Relaxed structures from a DFT study of Sc substituting for Al at the Σ5 (210)[001] symmetric tilt grain boundary in L12 Al3Sc

They can include metastable forms and reference structures, such as a clean host or a free molecule. Learned potentials proposed many of the starting structures, and made any amorphous part.

A periodic cell (Al125Sc43), relaxed in r2SCAN with the first 24 atoms held:
168
Lattice="12.2598 0 0 0 9.1379 0 0 0 26.415" pbc="T T T"
Al 2.043 1.541 0.216
Al 6.13 1.541 0.216
Al 10.217 1.541 0.216
Sc 0 8.482 0.871
Sc 4.087 8.482 0.871
Sc 8.173 8.482 0.871
Al 2.043 4.019 1.262
Al 6.13 4.019 1.262
Al 10.217 4.019 1.262
Al 0 2.273 1.929
Al 4.087 2.273 1.929
Al 8.173 2.273 1.929
Al 0 6.841 24.487
Al 4.087 6.841 24.487
Al 8.173 6.841 24.487
Al 2.043 8.588 25.153
Al 6.13 8.588 25.153
Al 10.217 8.588 25.153
Sc 0 3.913 25.544
Sc 4.087 3.913 25.544
Sc 8.173 3.913 25.544
Al 2.043 6.11 26.199
Al 6.13 6.11 26.199
Al 10.217 6.11 26.199
Al 2.044 6.928 2.253
Al 6.132 6.93 2.253
Al 10.218 6.931 2.253
Al 2.043 0.466 2.857
Al 6.131 0.467 2.856
Al 10.217 0.467 2.857
Sc 0 5.033 2.967
Sc 4.087 5.033 2.966
Sc 8.173 5.034 2.965
Al 0 7.801 3.825
Al 4.085 7.801 3.825
Al 8.172 7.802 3.824
Al 2.042 3.206 3.875
Al 6.128 3.208 3.88
Al 10.215 3.208 3.88
Sc -0.001 1.395 4.74
Sc 4.085 1.395 4.741
Sc 8.172 1.395 4.739
Al 2.043 5.931 4.815
Al 6.13 5.936 4.808
Al 10.215 5.936 4.807
Al 2.043 8.693 5.644
Al 6.132 8.698 5.645
Al 10.213 8.697 5.644
Al 0.001 4.125 5.698
Al 4.082 4.126 5.698
Al 8.171 4.122 5.703
Al 2.042 2.301 6.593
Al 6.141 2.29 6.589
Al 10.204 2.29 6.588
Sc 4.087 6.869 6.598
Sc 8.172 6.87 6.598
Sc 12.258 6.868 6.596
Al 4.09 0.461 7.495
Al 8.173 0.473 7.496
Al 12.255 0.46 7.495
Al 2.042 5.018 7.594
Al 6.136 5.046 7.554
Al 10.21 5.047 7.554
Sc 4.14 3.17 8.417
Sc 12.205 3.17 8.417
Al 2.042 7.791 8.399
Al 6.129 7.795 8.391
Al 10.216 7.795 8.391
Sc 8.173 3.204 8.47
Al 2.042 1.363 9.268
Al 6.142 1.38 9.329
Al 10.204 1.379 9.329
Al 0.016 5.915 9.4
Al 4.069 5.915 9.402
Al 8.172 5.938 9.373
Sc 4.09 8.71 10.238
Sc 8.172 8.704 10.23
Sc 12.254 8.709 10.24
Sc 2.042 4.013 10.437
Al 6.108 4.136 10.355
Al 10.236 4.135 10.355
Al 6.134 6.819 10.941
Al 10.207 6.818 10.94
Al 2.041 6.806 10.966
Al 4.139 2.316 11.343
Al 8.171 2.321 11.281
Al 12.204 2.315 11.341
Al 2.042 0.626 11.929
Al 6.139 0.585 11.955
Al 10.204 0.586 11.955
Sc 8.173 5.262 12.333
Sc 4.153 5.349 12.43
Sc 12.192 5.351 12.432
Al 6.175 3.049 13.027
Al 10.165 3.05 13.026
Al 2.037 3.032 13.079
Al 2.044 7.648 13.431
Al 6.147 7.61 13.424
Al 10.2 7.61 13.422
Sc 4.095 0.632 14.112
Sc 12.249 0.634 14.11
Sc 8.172 0.679 14.092
Al 6.152 5.142 14.503
Al 10.195 5.143 14.503
Al 2.044 5.175 14.484
Al 4.096 6.88 15.15
Al 12.249 6.879 15.149
Al 8.172 6.88 15.163
Al 2.043 2.202 15.488
Al 6.13 2.215 15.481
Al 10.216 2.215 15.48
Al 2.045 8.676 16.08
Al 6.14 8.68 16.084
Al 10.211 8.681 16.084
Sc 0.002 4.122 16.182
Sc 4.084 4.122 16.183
Sc 8.174 4.111 16.202
Al 8.173 1.343 17.053
Al 4.091 1.351 17.052
Al 12.254 1.35 17.052
Al 2.044 5.941 17.11
Al 6.134 5.943 17.111
Al 10.215 5.942 17.113
Al 2.043 3.219 18.028
Al 6.127 3.216 18.033
Al 10.219 3.216 18.033
Sc 4.089 7.758 17.962
Sc 8.173 7.756 17.978
Sc 12.257 7.758 17.962
Al 2.043 0.456 18.864
Al 6.13 0.456 18.868
Al 10.216 0.457 18.868
Al 0.002 5.028 18.922
Al 4.083 5.029 18.923
Al 8.172 5.029 18.927
Sc 0.002 2.287 19.82
Sc 4.084 2.287 19.82
Sc 8.173 2.288 19.822
Al 2.043 6.856 19.819
Al 6.128 6.857 19.823
Al 10.218 6.857 19.823
Al 0 8.682 20.716
Al 4.087 8.683 20.716
Al 8.173 8.684 20.72
Al 2.043 4.118 20.776
Al 6.128 4.117 20.776
Al 10.217 4.117 20.776
Al 2.043 1.359 21.609
Al 6.129 1.359 21.61
Al 10.216 1.359 21.61
Sc 0 5.955 21.676
Sc 4.085 5.955 21.676
Sc 8.172 5.955 21.675
Al 2.041 7.77 22.537
Al 6.127 7.77 22.538
Al 10.215 7.77 22.538
Al 0 3.226 22.592
Al 4.086 3.225 22.592
Al 8.173 3.226 22.592
Sc 0.001 0.459 23.446
Sc 4.086 0.459 23.446
Sc 8.173 0.459 23.447
Al 2.041 5.029 23.557
Al 6.127 5.029 23.557
Al 10.214 5.029 23.557
Al 2.043 2.357 24.165
Al 6.128 2.357 24.164
Al 10.216 2.357 24.164

A periodic cell (Al125Sc43), relaxed in r2SCAN with the first 24 atoms held:
168
Lattice="12.2598 0 0 0 9.1379 0 0 0 26.415" pbc="T T T"
Al 2.043 1.541 0.216
Al 6.13 1.541 0.216
Al 10.217 1.541 0.216
Sc 0 8.482 0.871
Sc 4.087 8.482 0.871
Sc 8.173 8.482 0.871
Al 2.043 4.019 1.262
Al 6.13 4.019 1.262
Al 10.217 4.019 1.262
Al 0 2.273 1.929
Al 4.087 2.273 1.929
Al 8.173 2.273 1.929
Al 0 6.841 24.487
Al 4.087 6.841 24.487
Al 8.173 6.841 24.487
Al 2.043 8.588 25.153
Al 6.13 8.588 25.153
Al 10.217 8.588 25.153
Sc 0 3.913 25.544
Sc 4.087 3.913 25.544
Sc 8.173 3.913 25.544
Al 2.043 6.11 26.199
Al 6.13 6.11 26.199
Al 10.217 6.11 26.199
Al 2.044 6.933 2.253
Al 6.131 6.93 2.253
Al 10.219 6.933 2.252
Al 2.043 0.469 2.859
Al 6.13 0.468 2.859
Al 10.218 0.469 2.859
Sc 0 5.038 2.961
Sc 4.087 5.036 2.965
Sc 8.173 5.036 2.964
Al -0.001 7.804 3.827
Al 4.085 7.803 3.826
Al 8.174 7.803 3.826
Al 2.042 3.21 3.876
Al 6.128 3.21 3.88
Al 10.215 3.21 3.876
Sc -0.001 1.397 4.745
Sc 4.086 1.396 4.74
Sc 8.171 1.396 4.741
Al 2.041 5.94 4.807
Al 6.129 5.938 4.808
Al 10.217 5.94 4.806
Al 2.042 8.695 5.642
Al 6.129 8.698 5.645
Al 10.215 8.695 5.643
Al 4.09 4.125 5.7
Al 8.167 4.125 5.699
Al 12.258 4.129 5.676
Al 2.056 2.295 6.595
Al 6.129 2.301 6.597
Al 10.201 2.295 6.594
Sc -0.001 6.868 6.616
Sc 4.087 6.872 6.599
Sc 8.171 6.872 6.599
Al -0.001 0.473 7.497
Al 4.085 0.476 7.499
Al 8.174 0.475 7.499
Al 6.13 5.038 7.55
Al 10.202 5.042 7.55
Al 2.057 5.041 7.551
Sc 4.105 3.2 8.447
Sc 8.154 3.2 8.448
Sc 12.258 3.218 8.365
Al 2.058 7.806 8.392
Al 6.129 7.801 8.389
Al 10.2 7.806 8.392
Al 2.033 1.394 9.325
Al 6.13 1.388 9.327
Al 10.225 1.393 9.326
Al -0.001 5.884 9.401
Al 4.089 5.927 9.379
Al 8.169 5.928 9.378
Sc 12.258 8.638 10.228
Sc 4.1 8.701 10.237
Sc 8.157 8.701 10.237
Al 2.064 4.148 10.342
Al 6.128 4.125 10.35
Al 10.194 4.146 10.343
Al 6.128 6.803 10.945
Al 2.071 6.813 10.953
Al 10.184 6.813 10.953
Sc 0 2.377 11.239
Al 4.082 2.314 11.284
Al 8.174 2.314 11.284
Al 6.129 0.579 11.949
Al 2.04 0.577 11.961
Al 10.217 0.577 11.961
Sc 4.122 5.266 12.362
Sc 8.137 5.264 12.361
Sc 0 5.384 12.423
Al 6.125 3.043 12.998
Al 2.085 3.067 13.035
Al 10.169 3.066 13.034
Al 2.083 7.615 13.434
Al 6.13 7.604 13.417
Al 10.177 7.614 13.433
Sc -0.001 0.635 14.099
Sc 4.107 0.657 14.093
Sc 8.15 0.657 14.094
Al 6.13 5.126 14.491
Al 2.064 5.17 14.489
Al 10.196 5.168 14.489
Al -0.001 6.877 15.142
Al 4.099 6.875 15.155
Al 8.16 6.873 15.155
Al 2.051 2.196 15.487
Al 6.13 2.225 15.472
Al 10.209 2.196 15.485
Al 2.056 8.678 16.083
Al 6.131 8.685 16.081
Al 10.206 8.678 16.082
Sc -0.001 4.115 16.168
Sc 4.081 4.112 16.181
Sc 8.179 4.11 16.18
Al 0 1.349 17.046
Al 4.091 1.348 17.053
Al 8.169 1.347 17.053
Al 2.047 5.939 17.103
Al 6.131 5.94 17.103
Al 10.215 5.939 17.104
Al 2.043 3.212 18.024
Al 6.13 3.214 18.028
Al 10.217 3.212 18.024
Sc 0 7.755 17.953
Sc 4.091 7.756 17.967
Sc 8.168 7.757 17.967
Al 2.044 0.455 18.863
Al 6.13 0.457 18.869
Al 10.216 0.455 18.863
Al 4.083 5.026 18.92
Al 8.175 5.026 18.919
Al 12.258 5.027 18.916
Sc 0 2.286 19.817
Sc 4.086 2.286 19.823
Sc 8.172 2.286 19.822
Al 2.042 6.856 19.818
Al 6.129 6.854 19.822
Al 10.217 6.855 19.818
Al 0 8.682 20.713
Al 4.086 8.681 20.716
Al 8.174 8.681 20.716
Al 2.041 4.115 20.772
Al 6.129 4.116 20.774
Al 10.216 4.116 20.771
Al 2.042 1.357 21.609
Al 6.13 1.357 21.61
Al 10.217 1.357 21.609
Sc -0.001 5.953 21.674
Sc 4.085 5.953 21.673
Sc 8.173 5.954 21.673
Al 2.042 7.769 22.536
Al 6.128 7.769 22.536
Al 10.214 7.768 22.537
Al -0.001 3.224 22.591
Al 4.086 3.224 22.592
Al 8.173 3.225 22.591
Sc -0.001 0.457 23.444
Sc 4.086 0.457 23.446
Sc 8.173 0.457 23.446
Al 2.041 5.028 23.556
Al 6.127 5.029 23.557
Al 10.214 5.028 23.556
Al 2.042 2.355 24.164
Al 6.129 2.357 24.164
Al 10.216 2.356 24.164

A periodic cell (Al125Sc43), relaxed in r2SCAN with the first 24 atoms held:
168
Lattice="12.2598 0 0 0 9.1379 0 0 0 26.415" pbc="T T T"
Al 2.043 1.541 0.216
Al 6.13 1.541 0.216
Al 10.217 1.541 0.216
Sc 0 8.482 0.871
Sc 4.087 8.482 0.871
Sc 8.173 8.482 0.871
Al 2.043 4.019 1.262
Al 6.13 4.019 1.262
Al 10.217 4.019 1.262
Al 0 2.273 1.929
Al 4.087 2.273 1.929
Al 8.173 2.273 1.929
Al 0 6.841 24.487
Al 4.087 6.841 24.487
Al 8.173 6.841 24.487
Al 2.043 8.588 25.153
Al 6.13 8.588 25.153
Al 10.217 8.588 25.153
Sc 0 3.913 25.544
Sc 4.087 3.913 25.544
Sc 8.173 3.913 25.544
Al 2.043 6.11 26.199
Al 6.13 6.11 26.199
Al 10.217 6.11 26.199
Al 2.044 6.933 2.251
Al 6.131 6.933 2.251
Al 10.218 6.933 2.251
Al 2.044 0.47 2.856
Al 6.131 0.47 2.857
Al 10.217 0.47 2.857
Sc 0 5.037 2.961
Sc 4.087 5.037 2.961
Sc 8.173 5.037 2.963
Al 0 7.805 3.822
Al 4.085 7.806 3.823
Al 8.173 7.806 3.822
Al 2.041 3.211 3.876
Al 6.129 3.212 3.876
Al 10.214 3.213 3.876
Sc 4.087 1.402 4.736
Sc 8.172 1.399 4.737
Sc 12.256 1.402 4.736
Al 2.042 5.941 4.803
Al 6.13 5.939 4.804
Al 10.215 5.94 4.804
Al 2.042 8.704 5.64
Al 6.128 8.703 5.641
Al 10.215 8.703 5.641
Al 4.087 4.128 5.691
Al 8.172 4.128 5.699
Al 12.255 4.128 5.692
Al 2.042 2.301 6.586
Al 6.132 2.304 6.594
Al 10.212 2.304 6.595
Sc 4.088 6.87 6.595
Sc 8.172 6.874 6.589
Sc 12.256 6.87 6.595
Al 4.086 0.477 7.482
Al 8.173 0.481 7.488
Al 12.258 0.478 7.482
Al 6.134 5.043 7.547
Al 10.211 5.042 7.546
Al 2.043 5.045 7.554
Sc 4.088 3.207 8.423
Sc 12.257 3.208 8.424
Al 2.042 7.808 8.372
Al 6.134 7.808 8.38
Al 10.21 7.809 8.38
Sc 8.172 3.204 8.456
Al 2.043 1.397 9.3
Al 6.125 1.407 9.323
Al 10.221 1.408 9.324
Al 4.088 5.935 9.371
Al 8.171 5.938 9.367
Al 12.256 5.935 9.371
Sc 4.087 8.696 10.204
Sc 8.171 8.723 10.219
Sc 12.256 8.696 10.204
Al 6.125 4.139 10.329
Al 10.218 4.139 10.33
Al 2.041 4.144 10.375
Al 2.04 6.849 10.948
Al 6.144 6.829 10.943
Al 10.195 6.828 10.942
Al 0.006 2.324 11.235
Al 4.078 2.323 11.229
Al 8.171 2.327 11.298
Al 2.041 0.598 11.933
Al 6.123 0.579 11.931
Al 10.221 0.58 11.931
Sc 8.172 5.221 12.331
Sc 4.109 5.37 12.335
Sc 12.235 5.37 12.334
Al 5.998 3.06 13.005
Al 10.334 3.059 13.004
Sc 2.047 3.109 13.071
Al 6.153 7.628 13.423
Al 10.191 7.628 13.421
Al 2.043 7.669 13.428
Sc 4.09 0.632 14.115
Sc 12.254 0.634 14.114
Sc 8.173 0.705 14.065
Al 6.141 5.163 14.475
Al 10.206 5.163 14.475
Al 2.044 5.305 14.5
Al 8.172 6.882 15.142
Al 4.103 6.918 15.155
Al 12.241 6.918 15.154
Al 2.042 2.137 15.546
Al 6.124 2.219 15.472
Al 10.223 2.219 15.472
Sc 0.04 4.11 16.124
Sc 4.046 4.111 16.124
Al 2.045 8.665 16.122
Al 6.136 8.69 16.08
Al 10.213 8.69 16.081
Sc 8.173 4.122 16.191
Al 8.173 1.352 17.039
Al 4.095 1.348 17.077
Al 12.25 1.348 17.077
Al 6.122 5.94 17.092
Al 10.227 5.94 17.093
Al 2.045 5.962 17.108
Al 2.043 3.208 18.032
Al 6.118 3.217 18.018
Al 10.229 3.217 18.018
Sc 4.095 7.76 17.984
Sc 8.173 7.758 17.968
Sc 12.252 7.76 17.984
Al 2.043 0.459 18.882
Al 6.131 0.461 18.869
Al 10.216 0.461 18.869
Al 0.005 5.024 18.905
Al 4.08 5.024 18.905
Al 8.172 5.029 18.915
Sc 4.088 2.288 19.837
Sc 8.173 2.29 19.816
Sc 12.258 2.288 19.837
Al 2.043 6.854 19.828
Al 6.129 6.852 19.818
Al 10.217 6.853 19.818
Al 0.001 8.681 20.726
Al 4.085 8.682 20.726
Al 8.174 8.685 20.716
Al 2.043 4.118 20.773
Al 6.13 4.118 20.77
Al 10.215 4.117 20.769
Al 2.043 1.356 21.616
Al 6.133 1.361 21.613
Al 10.213 1.36 21.612
Sc -0.001 5.952 21.674
Sc 4.086 5.952 21.674
Sc 8.173 5.954 21.669
Al 2.042 7.768 22.542
Al 6.128 7.769 22.537
Al 10.215 7.769 22.537
Al 4.088 3.227 22.596
Al 8.172 3.226 22.59
Al 12.257 3.227 22.596
Sc 8.173 0.457 23.449
Sc 4.088 0.46 23.451
Sc 12.258 0.461 23.451
Al 2.041 5.03 23.559
Al 6.128 5.029 23.556
Al 10.213 5.029 23.556
Al 2.042 2.358 24.166
Al 6.131 2.358 24.166
Al 10.214 2.358 24.166

A periodic cell (Al125Sc43), relaxed in r2SCAN with the first 24 atoms held:
168
Lattice="12.2598 0 0 0 9.1379 0 0 0 26.415" pbc="T T T"
Al 2.043 1.541 0.216
Al 6.13 1.541 0.216
Al 10.217 1.541 0.216
Sc 0 8.482 0.871
Sc 4.087 8.482 0.871
Sc 8.173 8.482 0.871
Al 2.043 4.019 1.262
Al 6.13 4.019 1.262
Al 10.217 4.019 1.262
Al 0 2.273 1.929
Al 4.087 2.273 1.929
Al 8.173 2.273 1.929
Al 0 6.841 24.487
Al 4.087 6.841 24.487
Al 8.173 6.841 24.487
Al 2.043 8.588 25.153
Al 6.13 8.588 25.153
Al 10.217 8.588 25.153
Sc 0 3.913 25.544
Sc 4.087 3.913 25.544
Sc 8.173 3.913 25.544
Al 2.043 6.11 26.199
Al 6.13 6.11 26.199
Al 10.217 6.11 26.199
Al 2.045 6.929 2.255
Al 6.13 6.929 2.253
Al 10.218 6.929 2.253
Al 2.044 0.465 2.859
Al 6.131 0.465 2.86
Al 10.216 0.465 2.859
Sc -0.001 5.031 2.964
Sc 4.088 5.032 2.965
Sc 8.173 5.03 2.963
Al 0 7.797 3.829
Al 4.085 7.797 3.828
Al 8.173 7.798 3.825
Al 2.042 3.204 3.884
Al 6.13 3.202 3.878
Al 10.214 3.202 3.878
Sc 4.089 1.387 4.738
Sc 8.172 1.387 4.743
Sc 12.255 1.388 4.739
Al 2.043 5.928 4.806
Al 6.131 5.931 4.807
Al 10.214 5.932 4.807
Al 4.089 4.115 5.688
Al 8.171 4.118 5.702
Al 12.254 4.115 5.688
Al 2.043 8.695 5.665
Al 6.127 8.694 5.657
Al 10.218 8.694 5.658
Al 2.043 2.293 6.607
Al 6.138 2.285 6.594
Al 10.206 2.284 6.594
Sc 0 6.845 6.601
Sc 4.085 6.845 6.601
Sc 8.173 6.866 6.595
Al 4.09 0.462 7.522
Al 8.173 0.462 7.504
Al 12.256 0.461 7.522
Al 6.15 5.041 7.544
Al 10.196 5.042 7.545
Al 2.043 5.02 7.569
Sc 4.152 3.246 8.429
Sc 12.192 3.247 8.429
Al 2.043 7.802 8.417
Al 6.139 7.783 8.399
Al 10.206 7.783 8.399
Sc 8.173 3.181 8.466
Al 6.118 1.38 9.339
Al 10.229 1.379 9.338
Sc 2.042 1.413 9.377
Al 4.094 5.93 9.386
Al 8.172 5.921 9.372
Al 12.251 5.929 9.387
Sc 4.149 8.636 10.315
Sc 12.198 8.635 10.315
Sc 8.172 8.707 10.252
Al 2.042 4.14 10.355
Al 6.138 4.12 10.363
Al 10.206 4.12 10.363
Al 2.041 6.799 10.945
Al 6.158 6.771 10.959
Al 10.184 6.772 10.96
Al -0.001 2.323 11.293
Al 4.085 2.324 11.291
Al 8.172 2.328 11.304
Al 2.042 0.565 12.007
Al 6.147 0.606 11.979
Al 10.199 0.604 11.978
Sc 8.173 5.232 12.357
Sc 4.091 5.285 12.362
Sc 12.255 5.288 12.363
Al 2.041 3.058 12.984
Al 6.113 3.061 13.007
Al 10.224 3.06 13.007
Al 2.043 7.596 13.432
Al 6.121 7.619 13.416
Al 10.226 7.619 13.417
Sc 4.093 0.656 14.125
Sc 8.173 0.678 14.103
Sc 12.252 0.656 14.125
Al 2.044 5.132 14.49
Al 6.131 5.147 14.487
Al 10.216 5.145 14.487
Al 8.172 6.886 15.136
Al 0 6.878 15.152
Al 4.085 6.879 15.152
Al 2.042 2.239 15.468
Al 6.13 2.235 15.476
Al 10.216 2.236 15.475
Al 2.044 8.697 16.09
Al 6.133 8.693 16.077
Al 10.217 8.694 16.078
Sc 4.087 4.129 16.194
Sc 8.172 4.133 16.193
Sc 12.259 4.128 16.196
Al 8.173 1.364 17.047
Al 0.001 1.362 17.052
Al 4.085 1.363 17.052
Al 2.044 5.956 17.104
Al 6.131 5.955 17.103
Al 10.217 5.954 17.104
Al 2.043 3.223 18.029
Al 6.13 3.228 18.032
Al 10.216 3.228 18.032
Sc 4.087 7.769 17.963
Sc 8.173 7.769 17.959
Sc 12.259 7.769 17.963
Al 2.043 0.466 18.869
Al 6.129 0.467 18.865
Al 10.217 0.467 18.865
Al -0.001 5.04 18.924
Al 4.085 5.04 18.924
Al 8.172 5.041 18.922
Sc 4.086 2.297 19.822
Sc 8.173 2.296 19.82
Sc 12.258 2.297 19.822
Al 2.043 6.865 19.82
Al 6.129 6.866 19.818
Al 10.216 6.866 19.818
Al 0.001 8.691 20.716
Al 4.085 8.691 20.716
Al 8.173 8.691 20.715
Al 2.042 4.126 20.774
Al 6.129 4.126 20.774
Al 10.215 4.125 20.774
Al 2.042 1.365 21.609
Al 6.129 1.365 21.61
Al 10.215 1.365 21.609
Sc -0.001 5.962 21.676
Sc 4.085 5.962 21.676
Sc 8.172 5.963 21.674
Al 2.041 7.775 22.538
Al 6.128 7.776 22.536
Al 10.215 7.775 22.537
Al 4.087 3.23 22.592
Al 8.172 3.23 22.591
Al 12.258 3.231 22.592
Sc 0 0.463 23.446
Sc 4.086 0.462 23.446
Sc 8.173 0.461 23.447
Al 2.041 5.033 23.558
Al 6.128 5.032 23.557
Al 10.213 5.032 23.557
Al 2.043 2.36 24.163
Al 6.129 2.359 24.164
Al 10.215 2.36 24.164

A periodic cell (Al125Sc43), relaxed in r2SCAN with the first 24 atoms held:
168
Lattice="12.2598 0 0 0 9.1379 0 0 0 26.415" pbc="T T T"
Al 2.043 1.541 0.216
Al 6.13 1.541 0.216
Al 10.217 1.541 0.216
Sc 0 8.482 0.871
Sc 4.087 8.482 0.871
Sc 8.173 8.482 0.871
Al 2.043 4.019 1.262
Al 6.13 4.019 1.262
Al 10.217 4.019 1.262
Al 0 2.273 1.929
Al 4.087 2.273 1.929
Al 8.173 2.273 1.929
Al 0 6.841 24.487
Al 4.087 6.841 24.487
Al 8.173 6.841 24.487
Al 2.043 8.588 25.153
Al 6.13 8.588 25.153
Al 10.217 8.588 25.153
Sc 0 3.913 25.544
Sc 4.087 3.913 25.544
Sc 8.173 3.913 25.544
Al 2.043 6.11 26.199
Al 6.13 6.11 26.199
Al 10.217 6.11 26.199
Al 2.048 6.918 2.25
Al 6.131 6.923 2.251
Al 10.215 6.919 2.25
Al 2.045 0.461 2.858
Al 6.131 0.458 2.859
Al 10.216 0.46 2.858
Sc 0 5.02 2.981
Sc 4.09 5.023 2.968
Sc 8.171 5.022 2.967
Al 0 7.798 3.801
Al 4.091 7.79 3.823
Al 8.169 7.79 3.822
Al 2.046 3.191 3.878
Al 6.128 3.193 3.879
Al 10.21 3.191 3.878
Sc 4.091 1.38 4.741
Sc 8.167 1.38 4.741
Sc 12.259 1.382 4.752
Al 2.061 5.915 4.8
Al 6.13 5.923 4.804
Al 10.199 5.914 4.8
Al 2.058 8.682 5.647
Al 6.13 8.68 5.649
Al 10.201 8.681 5.646
Al -0.001 4.101 5.715
Al 4.086 4.103 5.704
Al 8.171 4.104 5.704
Sc 0 6.867 6.514
Al 2.063 2.27 6.596
Al 6.13 2.276 6.603
Al 10.197 2.271 6.596
Sc 4.102 6.848 6.593
Sc 8.157 6.848 6.593
Al 0 0.411 7.498
Al 4.091 0.444 7.508
Al 8.169 0.444 7.506
Al 2.052 4.999 7.534
Al 10.209 4.999 7.533
Al 6.13 5.022 7.564
Sc 0 3.077 8.432
Al 2.045 7.762 8.41
Al 6.13 7.778 8.404
Al 10.215 7.761 8.408
Sc 4.103 3.173 8.46
Sc 8.156 3.172 8.458
Al 2.074 1.357 9.328
Al 6.13 1.37 9.333
Al 10.187 1.357 9.326
Sc 0 5.871 9.358
Al 4.071 5.917 9.388
Al 8.187 5.917 9.387
Sc -0.001 8.747 10.284
Sc 4.103 8.691 10.267
Sc 8.156 8.69 10.265
Al 2.059 4.109 10.354
Al 6.128 4.119 10.353
Al 10.198 4.108 10.353
Al 6.128 6.782 10.949
Al 2.042 6.807 10.994
Al 10.214 6.807 10.992
Al 4.088 2.324 11.286
Al 8.169 2.324 11.286
Al -0.001 2.359 11.286
Al 2.055 0.594 11.961
Al 6.13 0.587 11.962
Al 10.204 0.593 11.961
Sc -0.001 5.285 12.443
Sc 4.112 5.253 12.37
Sc 8.148 5.255 12.371
Al 2.052 3.065 13.014
Al 6.127 3.058 13.005
Al 10.203 3.065 13.013
Al 6.132 7.622 13.42
Al 2.082 7.644 13.454
Al 10.179 7.643 13.453
Sc -0.001 0.697 14.081
Sc 4.097 0.717 14.088
Sc 8.164 0.719 14.088
Al 6.131 5.148 14.494
Al 2.065 5.166 14.492
Al 10.197 5.165 14.492
Al -0.001 6.906 15.144
Al 4.098 6.9 15.16
Al 8.162 6.899 15.16
Al 2.043 2.249 15.48
Al 10.218 2.25 15.478
Al 6.13 2.252 15.48
Al 2.05 8.712 16.079
Al 6.132 8.711 16.08
Al 10.214 8.712 16.079
Sc 4.09 4.143 16.206
Sc 8.171 4.143 16.207
Sc 0 4.154 16.19
Al 0 1.376 17.044
Al 4.086 1.374 17.048
Al 8.174 1.374 17.048
Al 2.048 5.971 17.108
Al 6.132 5.968 17.112
Al 10.215 5.971 17.108
Al 2.042 3.241 18.032
Al 6.13 3.241 18.039
Al 10.218 3.241 18.031
Sc 0 7.779 17.959
Sc 4.089 7.781 17.969
Sc 8.171 7.781 17.97
Al 2.042 0.477 18.864
Al 6.13 0.478 18.869
Al 10.218 0.477 18.865
Al 0 5.051 18.925
Al 4.085 5.051 18.93
Al 8.173 5.051 18.93
Sc 0 2.306 19.82
Sc 4.085 2.305 19.82
Sc 8.175 2.305 19.82
Al 2.042 6.875 19.82
Al 6.13 6.876 19.824
Al 10.217 6.875 19.821
Al 0 8.699 20.716
Al 4.087 8.7 20.719
Al 8.173 8.7 20.719
Al 2.042 4.134 20.776
Al 6.129 4.133 20.777
Al 10.217 4.134 20.776
Al 2.043 1.372 21.61
Al 6.13 1.373 21.611
Al 10.217 1.372 21.61
Sc -0.001 5.969 21.676
Sc 4.086 5.969 21.678
Sc 8.173 5.969 21.678
Al 2.041 7.781 22.537
Al 6.128 7.782 22.537
Al 10.215 7.781 22.537
Al -0.001 3.236 22.592
Al 4.086 3.236 22.592
Al 8.173 3.236 22.593
Sc 0 0.466 23.449
Sc 8.174 0.467 23.45
Sc 4.086 0.467 23.45
Al 2.04 5.036 23.556
Al 6.127 5.036 23.557
Al 10.214 5.037 23.557
Al 2.042 2.364 24.164
Al 6.129 2.364 24.165
Al 10.217 2.364 24.164
